Relaxed surfaces of Cd4OS3 (P-43m)

Miller indices refer to the conventional cell with roughly a = 5.7 Å. A slab's termination, or an adsorbate's site, needn't be the most stable one. Unless it was free, the lattice is the bulk crystal's, which may come from another functional.

A (110) slab (12 Cd, 3 O and 9 S atoms), relaxed in r2SCAN with the first 8 atoms held:
24
Lattice="5.6676 0 0 0 8.0152 0 0 0 24.5737" pbc="T T F"
O 0 0 11.198
Cd 4.374 1.829 11.198
S 0 4.008 11.198
Cd 4.374 6.186 11.198
Cd 1.293 0 13.027
S 2.834 2.004 13.201
S 2.834 6.011 13.201
Cd 1.293 4.008 13.376
S 0.212 0 6.941
Cd 4.766 2.101 7.519
O 5.625 4.008 7.52
Cd 4.766 5.914 7.519
Cd 1.461 4.008 9.103
S 2.859 1.927 9.154
S 2.859 6.088 9.154
Cd 1.203 0 9.302
S 5.642 0 15.189
O 5.62 4.008 15.159
Cd 4.316 2.19 15.311
Cd 4.316 5.825 15.311
Cd 1.489 4.008 16.672
Cd 1.92 0 16.765
S 2.915 2.133 17.407
S 2.915 5.882 17.407

A (210) slab (40 Cd, 10 O and 30 S atoms), relaxed in r2SCAN:
80
Lattice="11.3352 0 0 0 12.6732 0 0 0 27.0532" pbc="T T F"
S 3.026 6.25 7.179
O 11.012 0.221 7.737
S 8.814 9.407 8.172
S 2.698 10.078 8.228
Cd 10.289 2.11 8.333
S 5.741 4.121 8.268
Cd 9.395 11.746 8.327
Cd 3.193 3.972 8.372
S 0.22 4.138 8.368
Cd 1.635 7.833 8.375
Cd 5.025 6.491 8.683
Cd 1.405 12.128 8.764
S 2.741 1.553 9.431
Cd 10.211 5.811 9.56
Cd 6.916 9.732 9.63
S 8.355 1.168 9.656
O 0.12 7.527 9.927
O 5.582 8.035 10.047
Cd 6.681 3.063 10.271
Cd 10.229 9.282 10.362
Cd 3.87 9.596 10.363
Cd 1.09 3.076 10.656
S 2.822 4.952 10.94
S 8.303 5.062 10.905
S 5.598 11.4 10.964
S 11.312 11.48 10.967
Cd 4.218 0.88 11.344
Cd 6.844 7.034 11.599
Cd 9.794 0.723 11.705
Cd 1.415 6.866 11.666
O 5.559 2.481 12.139
S 8.425 8.952 12.206
O 11.103 2.494 12.282
S 2.575 8.951 12.402
Cd 4.291 4.179 12.817
Cd 9.828 4.244 12.795
Cd 6.792 10.764 13.104
Cd 1.072 10.857 13.175
S 2.779 0.077 13.35
S 11.117 6.324 13.492
S 5.45 6.349 13.561
S 8.447 12.596 13.703
Cd 6.739 1.817 13.878
Cd 1.124 1.909 13.949
Cd 9.959 8.494 14.237
Cd 4.16 8.429 14.258
S 8.242 3.722 14.651
S 2.757 3.721 14.847
O 5.435 10.179 14.771
O 11.227 10.193 14.914
Cd 4.127 11.95 15.348
Cd 7.083 5.808 15.387
Cd 1.177 5.639 15.454
Cd 9.886 11.793 15.709
S 5.644 1.193 16.087
S 11.265 1.273 16.089
S 2.636 7.611 16.148
S 8.49 7.721 16.113
Cd 6.758 9.597 16.397
Cd 9.538 3.078 16.69
Cd 4.562 3.391 16.691
Cd 1.014 9.61 16.782
O 11.25 4.638 17.006
O 5.788 5.146 17.126
Cd 1.248 2.942 17.423
S 2.688 11.505 17.397
Cd 4.544 6.862 17.493
S 8.408 11.12 17.622
Cd 7.072 0.545 18.289
Cd 10.692 6.182 18.37
Cd 3.728 0.928 18.726
Cd 7.303 4.84 18.678
S 5.887 8.535 18.685
Cd 8.86 8.701 18.681
Cd 4.621 10.563 18.72
S 8.366 2.595 18.825
S 0.073 8.552 18.785
S 3.146 3.266 18.881
O 5.344 12.452 19.316
S 8.694 6.423 19.875

A (331) slab (32 Cd, 8 O and 24 S atoms), relaxed in r2SCAN with the first 27 atoms held:
64
Lattice="8.0152 0 0 4.0076 17.4687 0 0 0 24.0051" pbc="T T F"
Cd 2.178 3.338 10.017
Cd 5.837 3.338 10.017
Cd 4.008 11.792 10.13
O 4.008 4.597 10.314
S 8.015 4.597 10.314
S 6.011 13.331 10.314
S 10.019 13.331 10.314
Cd 8.015 17.389 11.091
Cd 2.178 8.855 11.317
Cd 5.837 8.855 11.317
Cd 4.008 17.308 11.431
S 2.004 1.379 11.614
S 6.011 1.379 11.614
O 4.008 10.113 11.614
S 8.015 10.113 11.614
Cd 4.008 5.436 12.391
Cd 5.837 14.371 12.618
Cd 10.194 14.371 12.618
Cd 8.015 5.356 12.731
S 2.004 6.896 12.914
S 6.011 6.896 12.914
O 4.008 15.63 12.914
S 8.015 15.63 12.914
Cd 4.008 10.953 13.691
Cd 1.829 2.419 13.918
Cd 6.186 2.419 13.918
Cd 8.015 10.873 14.031
S 4.008 11.463 7.525
S 2.158 2.579 7.552
S 5.857 2.579 7.552
Cd 6.086 10.233 7.754
Cd 9.945 10.233 7.754
Cd 8.015 1.561 7.928
O 8.015 10.981 7.914
Cd 4.008 1.026 7.971
S 2.111 7.923 8.79
S 5.904 7.923 8.79
S 4.008 16.646 8.795
O 8.015 16.543 8.917
Cd 6.157 15.444 9.113
Cd 9.873 15.444 9.113
Cd 4.008 6.383 9.234
Cd 8.015 6.836 9.389
Cd 8.015 11.895 9.912
S 4.008 3.688 14.123
O 8.015 3.662 14.07
S 6.005 12.412 14.151
S 10.025 12.412 14.151
O 8.015 9.08 15.126
Cd 4.008 16.563 15.127
Cd 8.015 16.82 15.39
Cd 6.17 8.066 15.451
Cd 9.86 8.066 15.451
S 4.008 9.31 15.536
S 1.903 0.615 15.599
S 6.112 0.615 15.599
Cd 8.015 4.818 15.933
Cd 4.008 5.263 16.118
Cd 6.114 13.985 16.166
Cd 9.916 13.985 16.166
O 8.015 14.81 16.269
S 1.873 6.012 16.947
S 6.143 6.012 16.947
S 4.008 14.82 17.017

A (221) slab (48 Cd, 12 O and 36 S atoms), relaxed in r2SCAN with the first 36 atoms held:
96
Lattice="12.6732 0 0 -5.0693 15.2078 0 0 0 25.7152" pbc="T T F"
S 0 2.112 10.968
S -1.267 5.914 10.968
S -2.535 9.716 10.968
S -3.802 13.518 10.968
Cd 8.403 0.505 11.482
Cd 7.025 4.638 11.482
Cd 5.869 8.109 11.482
Cd 4.491 12.242 11.482
S 8.871 2.957 11.913
O 7.604 6.759 11.913
S 6.337 10.561 11.913
O 5.069 14.363 11.913
Cd 3.113 5.262 12.179
Cd 0.578 12.866 12.179
Cd 4.27 1.423 12.509
Cd 1.735 9.027 12.509
S 6.337 0 12.858
S 5.069 3.802 12.858
S 3.802 7.604 12.858
S 2.535 11.406 12.858
Cd 0.799 2.195 13.371
Cd -0.578 6.328 13.371
Cd -1.735 9.798 13.371
Cd -3.113 13.932 13.371
O 2.535 0.845 13.802
S 1.267 4.647 13.802
O 0 8.449 13.802
S -1.267 12.251 13.802
Cd 8.182 6.952 14.069
Cd 5.648 14.556 14.069
Cd 9.339 3.113 14.398
Cd 6.805 10.717 14.398
S 11.406 1.69 14.747
S 10.139 5.492 14.747
S 8.871 9.294 14.747
S 7.604 13.096 14.747
S 1.66 4.778 7.444
S -0.875 12.382 7.444
S 9.019 7.231 8.008
S 6.484 14.835 8.008
Cd 9.698 1.204 8.175
Cd 8.481 4.855 8.173
Cd 7.163 8.808 8.175
Cd 5.947 12.459 8.173
O 9.799 3.266 8.446
O 7.264 10.87 8.446
Cd 3.831 5.502 8.556
Cd 1.296 13.106 8.556
S 7.515 0.208 9.009
S 6.137 4.345 9.006
S 4.98 7.812 9.009
S 3.602 11.949 9.006
Cd 5.77 1.926 9.262
Cd 3.235 9.53 9.262
Cd 1.811 3.093 9.4
Cd 0.768 6.218 9.398
Cd -0.724 10.696 9.4
Cd -1.766 13.822 9.398
S 3.539 1.18 9.981
S 1.005 8.784 9.981
O 2.486 5.055 10.246
O -0.049 12.658 10.246
Cd 10.77 3.59 10.366
Cd 8.235 11.194 10.366
Cd 9.343 7.339 10.56
Cd 6.809 14.943 10.56
Cd 6.822 0.212 15.319
Cd 5.659 3.918 15.347
Cd 4.287 7.816 15.319
Cd 3.125 11.522 15.347
O 7.434 2.492 15.47
O 4.899 10.096 15.47
Cd 3.407 1.15 15.782
Cd 0.872 8.753 15.782
S 6.415 6.385 15.858
S 3.88 13.989 15.858
Cd 2.001 4.835 16.269
Cd -0.534 12.439 16.269
S 3.845 3.282 16.913
S 2.461 7.235 16.892
S 1.31 10.886 16.913
S -0.074 14.839 16.892
Cd -1.286 5.721 17.055
Cd -3.82 13.325 17.055
O 0.118 4.236 17.191
O -2.417 11.84 17.191
Cd -0.468 2.25 17.281
Cd 8.317 2.345 17.29
Cd -3.003 9.854 17.281
Cd 5.783 9.949 17.29
Cd 7.961 7.319 17.578
Cd 5.427 14.923 17.578
S -2.326 7.56 18.226
S -4.861 15.164 18.226
S 9.964 1.907 18.831
S 7.429 9.511 18.831
